Relaxed surfaces of LaNiH4 (Cmcm)

Miller indices refer to the conventional cell with roughly a = 3.9 Å, b = 11.9 Å, c = 4.8 Å. A slab's termination, or an adsorbate's site, needn't be the most stable one. Unless it was free, the lattice is the bulk crystal's, which may come from another functional.

A (111) slab (64 H, 16 La and 16 Ni atoms), relaxed in r2SCAN with the first 38 atoms held:
96
Lattice="6.3121 0 0 -2.3697 12.2688 0 0 0 27.4193" pbc="T T F"
H 3.578 0.632 11.73
H 2.393 6.767 11.73
Ni 0.461 2.289 11.772
Ni -0.724 8.424 11.772
La 0.321 5.444 11.889
La -0.864 11.578 11.889
H 5.72 1.105 12.237
H 4.535 7.239 12.237
La 3.621 2.9 12.586
La 2.436 9.034 12.586
H 1.55 1.577 12.745
Ni 3.481 6.054 12.702
H 0.365 7.712 12.745
Ni 2.297 12.189 12.702
H 2.393 4.922 13.114
H 1.208 11.056 13.114
H -0.222 3.377 13.221
H -1.407 9.511 13.221
H 4.535 5.277 13.71
H 3.35 11.411 13.71
H 4.165 1.042 14.198
H 2.98 7.177 14.198
H 0.365 5.632 14.305
H -0.82 11.766 14.305
H 2.393 2.842 14.675
Ni -0.724 4.499 14.717
H 1.208 8.976 14.675
Ni -1.909 10.633 14.717
La 0.321 1.519 14.834
La -0.864 7.654 14.834
H 4.535 3.314 15.182
H 3.35 9.449 15.182
La 2.436 5.109 15.531
La 1.251 11.244 15.531
Ni 3.481 2.129 15.647
Ni 2.297 8.264 15.647
H 0.365 3.787 15.689
H -0.82 9.921 15.689
H 0.568 0.868 8.168
H 1.313 7.156 8.244
H 2.744 1.076 8.358
H 5.427 2.714 8.457
H 4.183 8.901 8.6
H 3.569 4.461 8.669
H 2.367 10.605 8.73
La 1.497 3.147 8.951
La 0.321 9.283 8.981
Ni 1.635 0.181 9.059
Ni 0.433 6.289 9.242
H -0.64 5.07 9.385
H -1.75 11.185 9.355
Ni 4.719 3.707 9.525
La 4.845 0.603 9.577
La 3.589 6.684 9.616
Ni 3.484 9.898 9.7
H 1.62 5.351 9.838
H 0.364 11.612 9.783
H 3.618 2.698 10.122
H 2.368 8.762 10.16
H -0.307 7.342 10.319
H 0.996 1.24 10.426
H 5.716 3.05 10.717
H 4.526 9.183 10.78
H 3.043 10.906 11.023
H 1.549 3.41 11.313
H 0.355 9.549 11.311
H 4.085 5.117 11.485
H 3.8 11.571 15.934
H 2.393 1.008 16.106
H 1.217 7.139 16.108
H 4.842 5.782 16.396
H 3.359 7.504 16.639
H 4.538 1.369 16.702
H 2.947 3.179 16.993
H 1.88 9.346 17.1
H 0.325 1.721 17.298
H -0.795 7.926 17.26
H 1.209 5.076 17.636
H -0.048 11.337 17.581
Ni 4.401 6.79 17.719
La 5.41 3.816 17.842
La 4.296 10.004 17.803
Ni 5.536 0.712 17.894
H 2.212 11.617 18.034
H 3.323 5.503 18.065
Ni 1.14 10.399 18.177
Ni 2.307 4.238 18.361
La 1.252 7.405 18.438
La 2.446 1.272 18.468
H -0.794 6.083 18.689
H 3.702 7.786 18.819
H -1.996 12.226 18.751
H 4.828 1.705 18.962
H 1.198 3.343 19.061
H 0.26 9.531 19.176
H 3.374 3.551 19.251

A (110) slab (24 H, 6 La and 6 Ni atoms), relaxed in r2SCAN:
36
Lattice="4.9069 0 0 0 6.3121 0 0 0 26.6846" pbc="T T F"
H 2.591 0.53 8.096
H 2.458 2.883 8.145
Ni 3.495 1.695 8.544
H 4.674 2.709 8.542
La 3.639 4.833 9.077
H 1.187 5.361 9.36
La 1.275 1.618 10.027
H 3.77 0.952 10.064
H 0.062 3.691 10.777
H 2.415 3.689 10.782
Ni 1.237 4.785 10.868
H 0.039 5.778 11.407
H 2.455 5.792 11.354
Ni 3.716 0.491 11.8
H 2.541 1.582 12.14
H 4.872 1.593 12.16
La 3.705 3.632 12.882
H 3.693 6.162 13.306
H 1.24 4.092 13.378
La 1.252 0.311 13.803
H 2.418 2.35 14.524
H 0.087 2.361 14.545
Ni 1.263 3.451 14.885
H 0.002 4.462 15.331
H 2.493 4.476 15.278
Ni 3.69 5.469 15.817
H 2.515 0.251 15.908
H 4.869 0.254 15.903
H 1.317 2.99 16.621
La 3.728 2.324 16.658
H 3.64 4.893 17.324
La 1.186 5.422 17.607
H 2.221 1.234 18.142
Ni 1.041 2.247 18.141
H 0.004 1.06 18.54
H 0.138 3.413 18.588

A (100) slab (48 H, 12 La and 12 Ni atoms), relaxed in r2SCAN with the first 24 atoms held:
72
Lattice="4.9069 0 0 0 12.0171 0 0 0 25.3087" pbc="T T F"
H 3.68 1.011 11.687
La 1.227 1.582 11.687
H 0.074 3.758 11.687
H 2.38 3.758 11.687
Ni 1.227 4.902 11.687
H 0 6.009 11.687
H 2.453 6.009 11.687
Ni 3.68 7.115 11.687
H 2.527 8.259 11.687
H 4.833 8.259 11.687
La 3.68 10.435 11.687
H 1.227 11.006 11.687
H 0 0 13.621
H 2.453 0 13.621
Ni 3.68 1.107 13.621
H 2.527 2.25 13.621
H 4.833 2.25 13.621
La 3.68 4.426 13.621
H 1.227 4.997 13.621
H 3.68 7.02 13.621
La 1.227 7.591 13.621
H 0.074 9.767 13.621
H 2.38 9.767 13.621
Ni 1.227 10.911 13.621
H 0.105 3.796 7.716
H 2.348 3.796 7.716
H 2.559 8.221 7.716
H 4.802 8.221 7.716
H 3.68 0.927 7.89
La 1.227 1.696 7.884
La 3.68 10.321 7.884
H 1.227 11.09 7.89
Ni 1.227 4.851 8.135
Ni 3.68 7.166 8.135
H 0 6.009 8.167
H 2.453 6.009 8.167
Ni 3.68 1.095 9.61
Ni 1.227 10.922 9.61
H 0 0 9.683
H 2.453 0 9.683
H 2.509 2.228 9.723
H 4.852 2.228 9.723
La 3.68 4.415 9.68
La 1.227 7.602 9.68
H 0.055 9.789 9.723
H 2.398 9.789 9.723
H 1.227 4.947 9.892
H 3.68 7.07 9.892
H 3.68 1.061 15.417
H 1.227 10.956 15.417
La 1.227 1.594 15.628
H 0.055 3.781 15.586
H 2.398 3.781 15.586
H 0 6.009 15.625
H 2.453 6.009 15.625
H 2.509 8.237 15.586
H 4.852 8.237 15.586
La 3.68 10.423 15.628
Ni 1.227 4.914 15.698
Ni 3.68 7.103 15.698
H 0 0 17.142
H 2.453 0 17.142
Ni 3.68 1.158 17.173
Ni 1.227 10.859 17.173
La 3.68 4.313 17.424
H 1.227 5.081 17.419
H 3.68 6.936 17.419
La 1.227 7.705 17.424
H 2.559 2.212 17.593
H 4.802 2.212 17.593
H 0.105 9.805 17.593
H 2.348 9.805 17.593
